Relaxed structures from a DFT study of SiFN(CH3)2 adsorbed on Si-terminated IrSi(011) (axes b < a < c)

They can include metastable forms and reference structures, such as a clean host or a free molecule. Learned potentials proposed many of the starting structures, and made any amorphous part.

A slab (C2FH6Ir48NSi49), relaxed in rev-vdW-DF2 with the first 48 atoms held:
107
Lattice="13.176 0 0 -5.5698 11.9409 0 0 0 25" pbc="T T F"
Si 6.923 2.416 6
Si -0.296 2.818 6
Si 2.237 5.401 6
Si 8.194 5.803 6
Si -2.449 8.386 6
Si 3.507 8.788 6
Si 6.04 11.371 6
Si -1.179 11.774 6
Ir 0.398 0.6 6.788
Ir 4.62 2.107 6.788
Ir 8.888 3.585 6.788
Ir -0.066 5.092 6.788
Ir 4.201 6.571 6.788
Ir 8.423 8.078 6.788
Ir -0.485 9.556 6.788
Ir 3.737 11.063 6.788
Ir 6.696 0.194 7.05
Ir 10.963 1.672 7.05
Ir 2.009 3.179 7.05
Ir 6.277 4.657 7.05
Ir -2.677 6.164 7.05
Ir 1.59 7.643 7.05
Ir 5.812 9.15 7.05
Ir -3.096 10.628 7.05
Si 2.703 0.961 7.837
Si 8.66 1.364 7.837
Si 11.193 3.947 7.837
Si 3.973 4.349 7.837
Si 6.506 6.932 7.837
Si -0.713 7.334 7.837
Si 1.82 9.917 7.837
Si 7.777 10.319 7.837
Si 12.434 0.724 8.916
Si 5.215 1.126 8.916
Si 7.747 3.709 8.916
Si 0.528 4.111 8.916
Si 3.061 6.694 8.916
Si 9.018 7.096 8.916
Si -1.625 9.68 8.916
Si 4.331 10.082 8.916
Ir 10.131 0.415 9.704
Ir 1.222 1.894 9.704
Ir 5.444 3.401 9.704
Ir 9.712 4.879 9.704
Ir 0.758 6.386 9.704
Ir 5.025 7.864 9.704
Ir -3.929 9.371 9.704
Ir 0.339 10.849 9.704
Ir 7.527 1.504 9.916
Ir -1.371 2.988 9.92
Ir 2.835 4.493 9.916
Ir 7.114 5.959 9.912
Ir -1.835 7.483 9.93
Ir 2.426 8.949 9.915
Ir 6.636 10.456 9.913
Ir -2.261 11.938 9.931
Si 3.508 2.287 10.737
Si 9.512 2.651 10.741
Si 4.823 5.641 10.745
Si 7.301 8.255 10.728
Si -4.569 11.619 10.716
Si -1.18 5.263 10.76
Si 0.121 8.633 10.766
Si 2.635 11.227 10.753
Si 0.124 2.138 11.883
Si 6.151 2.51 11.883
Si 8.617 5.115 11.874
Si 1.444 5.498 11.885
Si 3.916 8.126 11.887
Si -3.218 8.465 11.858
Si -0.734 11.093 11.867
Si 5.28 11.447 11.895
Ir 6.858 0.291 12.606
Ir 11.006 1.845 12.585
Ir 2.161 3.287 12.607
Ir 6.299 4.848 12.6
Ir -2.521 6.263 12.611
Ir 1.568 7.858 12.566
Ir 5.98 9.238 12.632
Ir -3.007 10.79 12.626
Ir 8.008 7.306 12.731
Ir 4.205 1.353 12.777
Ir 8.388 2.878 12.805
Ir -0.483 4.332 12.825
Ir 3.677 5.881 12.792
Ir 3.323 10.306 12.822
Ir 7.53 11.798 12.804
Ir -1 8.84 13.142
Si 9.123 0.649 13.416
Si 1.862 1.077 13.402
Si 4.42 3.633 13.399
Si 10.361 4.038 13.425
Si 5.667 7.032 13.417
Si -0.269 6.596 13.473
Si 8.223 9.557 13.535
Si 1.015 10.038 13.469
Si -2.421 9.876 14.672
H 9.372 7.268 15.256
N -4.15 9.365 15.31
H -4.66 11.38 15.802
C 8.942 8.017 15.936
F -1.878 10.636 15.994
H 7.889 7.765 16.132
C -4.714 10.378 16.251
H 7.406 10.135 16.441
H -3.676 8.022 16.886
H -4.151 10.369 17.193

A slab (C2FH6Ir48NSi49), relaxed in rev-vdW-DF2 with the first 48 atoms held:
107
Lattice="13.176 0 0 -5.5698 11.9409 0 0 0 25" pbc="T T F"
Si 6.923 2.416 6
Si -0.296 2.818 6
Si 2.237 5.401 6
Si 8.194 5.803 6
Si -2.449 8.386 6
Si 3.507 8.788 6
Si 6.04 11.371 6
Si -1.179 11.774 6
Ir 0.398 0.6 6.788
Ir 4.62 2.107 6.788
Ir 8.888 3.585 6.788
Ir -0.066 5.092 6.788
Ir 4.201 6.571 6.788
Ir 8.423 8.078 6.788
Ir -0.485 9.556 6.788
Ir 3.737 11.063 6.788
Ir 6.696 0.194 7.05
Ir 10.963 1.672 7.05
Ir 2.009 3.179 7.05
Ir 6.277 4.657 7.05
Ir -2.677 6.164 7.05
Ir 1.59 7.643 7.05
Ir 5.812 9.15 7.05
Ir -3.096 10.628 7.05
Si 2.703 0.961 7.837
Si 8.66 1.364 7.837
Si 11.193 3.947 7.837
Si 3.973 4.349 7.837
Si 6.506 6.932 7.837
Si -0.713 7.334 7.837
Si 1.82 9.917 7.837
Si 7.777 10.319 7.837
Si 12.434 0.724 8.916
Si 5.215 1.126 8.916
Si 7.747 3.709 8.916
Si 0.528 4.111 8.916
Si 3.061 6.694 8.916
Si 9.018 7.096 8.916
Si -1.625 9.68 8.916
Si 4.331 10.082 8.916
Ir 10.131 0.415 9.704
Ir 1.222 1.894 9.704
Ir 5.444 3.401 9.704
Ir 9.712 4.879 9.704
Ir 0.758 6.386 9.704
Ir 5.025 7.864 9.704
Ir -3.929 9.371 9.704
Ir 0.339 10.849 9.704
Ir -1.374 2.97 9.917
Ir 2.831 4.504 9.905
Ir 7.113 5.959 9.89
Ir -1.85 7.475 9.919
Ir 2.422 8.939 9.908
Ir 6.643 10.461 9.914
Ir 3.335 0.031 9.97
Ir 7.518 1.476 9.977
Si 3.484 2.329 10.687
Si 9.524 2.644 10.737
Si -1.173 5.255 10.737
Si 4.807 5.65 10.726
Si 7.312 8.239 10.726
Si 0.145 8.609 10.732
Si 2.636 11.205 10.732
Si -4.548 11.598 10.747
Si 0.11 2.111 11.885
Si 6.108 2.434 11.863
Si 8.592 5.086 11.866
Si 1.448 5.437 11.895
Si 3.886 8.098 11.894
Si -3.255 8.436 11.886
Si -0.732 11.035 11.865
Si 5.228 11.442 11.877
Ir 6.273 4.795 12.484
Ir 10.981 1.829 12.608
Ir 2.181 3.212 12.589
Ir -2.538 6.226 12.583
Ir 1.602 7.783 12.59
Ir 5.932 9.217 12.56
Ir -3.103 10.735 12.596
Ir 4.116 1.192 12.754
Ir 8.36 2.846 12.77
Ir -0.5 4.296 12.788
Ir 3.678 5.811 12.803
Ir 7.968 7.268 12.776
Ir -0.995 8.813 12.783
Ir 3.265 10.322 12.811
Ir 7.469 11.802 12.793
Ir 6.782 0.332 13.039
Si 1.819 1.012 13.449
Si 10.326 4.016 13.414
Si -0.282 6.57 13.411
Si 5.647 6.98 13.39
Si 8.191 9.549 13.4
Si 9.138 0.637 13.473
Si 4.429 3.591 13.491
Si 0.964 9.939 13.478
Si 5.394 1.194 14.684
H 7.058 3.72 15.156
N 5.063 2.986 15.254
H 3.061 2.474 15.806
C 6.21 3.721 15.854
F 5.159 0.44 16.096
H 5.917 4.764 16.053
C 3.92 3.016 16.221
H 3.628 4.064 16.388
H 6.496 3.233 16.799
H 4.223 2.557 17.171
